Relaxed point defects in SrPSe3 (P21/c)

Each is one defect in a periodic cell, named by the atoms that it adds and removes. Nearby atoms may have rearranged, and its site needn't be the most stable one. Unless it was free, the lattice is the bulk crystal's, which may come from another functional.

Si in place of one P atom (P11Se36SiSr12, charge +1), relaxed in r2SCAN:
60
Lattice="-7.0563 7.8743 0.0242 -7.3733 0 -9.8435 -6.7394 -7.8743 9.8918" pbc="T T T"
Se -9.691 2.133 -9.396
Sr -7.508 0.809 -7.298
Sr -10.575 4.874 -7.345
Se -13.617 3.937 -7.199
P -11.162 0.859 -5.533
Se -9.603 2.4 -5.517
Se -8.522 -1.566 -5.306
Se -5.936 1.496 -4.521
Se -12.938 1.601 -4.481
Se -11.841 5.525 -4.354
Se -11.859 -2.327 -4.322
P -10.294 -0.788 -4.269
P -10.289 7.062 -4.283
Se -7.802 3.902 -2.572
Se -14.87 3.954 -2.556
Sr -10.848 -4.771 -2.446
Sr -6.877 -0.875 -2.442
Sr -13.897 -0.781 -2.391
Sr -10.911 3.117 -2.414
Se -2.874 0.041 -2.335
Se -9.887 0.095 -2.326
Se -17.018 0.007 -2.238
P -14.836 -5.261 -0.83
P -14.519 3.138 -0.566
P -7.483 3.091 -0.571
Se -13.011 -6.311 -0.496
Se -5.958 1.53 -0.471
Se -12.967 1.601 -0.473
Se -4.81 -2.353 -0.369
Se -11.793 -2.31 -0.421
Se -9.293 2.401 0.443
Se -16.33 2.422 0.451
Se -15.255 -1.518 0.58
Se -8.159 -1.533 0.574
Se -8.143 6.316 0.564
P -6.61 -3.07 0.659
P -6.611 4.758 0.664
Si -13.448 -2.686 0.946
Se -4.187 -0.006 2.347
Se -11.217 0.019 2.39
Se -18.231 0.06 2.375
Sr -10.172 -3.05 2.5
Sr -14.302 0.918 2.531
Sr -7.245 0.871 2.532
Sr -10.247 4.814 2.5
Se -6.26 -3.91 2.639
Se -13.236 -3.957 2.691
P -10.842 -7.026 4.354
P -10.855 0.849 4.371
Se -9.307 2.393 4.44
Se -9.311 -5.461 4.468
Se -15.235 -1.532 4.577
Se -8.175 -1.544 4.632
Se -12.651 1.559 5.412
Se -11.552 -2.346 5.481
P -9.994 -0.814 5.619
Se -7.725 -4.058 7.295
Sr -10.865 -4.797 7.402
Sr -13.619 -0.933 7.403
Se -11.54 -2.411 9.524

Si in place of one P atom (P23Se72SiSr24, charge -1), relaxed in r2SCAN:
120
Lattice="-7.3733 7.8743 -9.8435 -7.3733 -7.8743 -9.8435 -13.7958 7.8743 9.916" pbc="T T T"
Sr -14.92 0.928 -17.25
Se -17.021 2.362 -15.299
Se -13.291 1.509 -14.318
Se -12.161 -2.386 -14.222
P -10.619 -0.832 -14.154
Se -22.299 3.95 -12.394
Se -15.24 3.95 -12.416
Sr -14.239 -0.878 -12.304
Sr -18.298 3.071 -12.277
Sr -11.24 3.063 -12.307
Se -10.248 0.003 -12.18
Se -13.327 1.562 -10.372
P -21.924 3.105 -10.419
P -14.872 3.107 -10.44
Se -12.205 -2.38 -10.248
Se -19.256 5.483 -10.214
Se -12.207 5.491 -10.238
Se -9.642 -5.532 -9.476
Se -16.663 2.382 -9.402
Se -9.617 2.406 -9.442
Se -15.536 -1.573 -9.262
Se -8.518 -1.491 -9.307
Se -15.544 6.313 -9.261
Se -8.485 6.313 -9.292
Si -6.933 -3.073 -9.191
P -21.05 4.761 -9.176
P -13.998 4.766 -9.2
P -6.943 4.767 -9.227
Se -22.59 6.311 -9.244
Se -18.611 -0.023 -7.474
Se -11.571 -0.017 -7.486
Se -11.577 7.847 -7.488
Se -18.621 7.852 -7.472
Sr -10.462 -3.086 -7.443
Sr -7.577 0.829 -7.405
Sr -10.553 4.803 -7.379
Se -25.677 7.866 -7.447
Sr -14.61 0.859 -7.339
Se -6.576 3.915 -7.254
Sr -24.689 4.81 -7.324
Sr -17.623 4.797 -7.338
Sr -21.68 8.739 -7.301
Sr -14.612 8.748 -7.338
Se -6.623 -3.968 -7.171
Se -20.68 3.913 -7.202
Se -13.621 3.922 -7.226
P -18.234 0.821 -5.498
P -11.19 0.827 -5.519
Se -9.64 2.371 -5.451
P -25.303 8.696 -5.467
P -18.246 8.695 -5.496
P -11.192 8.695 -5.517
Se -16.689 2.366 -5.428
Se -16.704 10.248 -5.433
Se -23.777 10.263 -5.411
Se -15.569 -1.567 -5.295
Se -8.516 -1.555 -5.298
Se -22.626 6.321 -5.277
Se -15.566 6.319 -5.298
Se -8.516 6.331 -5.317
Se -20.032 1.544 -4.474
Se -12.98 1.552 -4.475
Se -5.926 1.555 -4.515
Se -12.983 9.42 -4.478
Se -11.856 -2.378 -4.354
Se -4.814 -2.372 -4.382
Se -20.036 9.399 -4.449
P -17.361 -0.838 -4.255
P -10.314 -0.831 -4.277
P -3.261 -0.838 -4.317
Se -18.898 5.501 -4.321
Se -11.85 5.493 -4.339
P -17.354 7.047 -4.254
P -10.308 7.043 -4.275
Se -21.972 3.899 -2.569
Se -7.876 3.949 -2.576
Sr -6.876 -0.86 -2.467
Se -14.932 3.939 -2.544
Se -21.978 11.823 -2.54
Sr -13.924 -0.868 -2.438
Sr -10.926 3.069 -2.421
Sr -3.827 3.069 -2.442
Sr -13.938 6.991 -2.426
Sr -17.996 10.942 -2.401
Se -16.976 0.008 -2.287
Se -9.939 0.017 -2.301
Se -2.89 0.006 -2.341
Sr -18.034 3.088 -2.341
Sr -20.993 6.921 -2.319
Se -16.956 7.918 -2.301
Se -9.932 7.884 -2.298
P -14.55 3.097 -0.57
P -7.493 3.107 -0.601
P -21.612 10.987 -0.558
Se -20.092 1.509 -0.509
Se -12.996 1.556 -0.505
Se -5.953 1.558 -0.536
P -21.606 3.12 -0.54
Se -20.068 9.445 -0.49
Se -13.006 9.432 -0.51
Se -18.874 5.464 -0.357
Se -11.884 5.475 -0.369
Se -18.944 13.363 -0.348
Se -9.286 2.386 0.441
Se -16.331 2.354 0.467
Se -16.343 10.256 0.46
P -6.61 4.759 0.643
Se -15.218 6.295 0.609
P -13.676 4.753 0.677
Se -18.297 7.868 2.381
Sr -17.424 4.784 2.468
Sr -10.25 4.793 2.487
Sr -14.305 8.722 2.53
Se -13.291 3.907 2.65
Se -6.212 3.918 2.612
P -17.932 8.701 4.361
Se -16.382 10.241 4.43
Se -15.269 6.304 4.562
Se -11.536 5.494 5.516
Sr -13.635 7.012 7.43
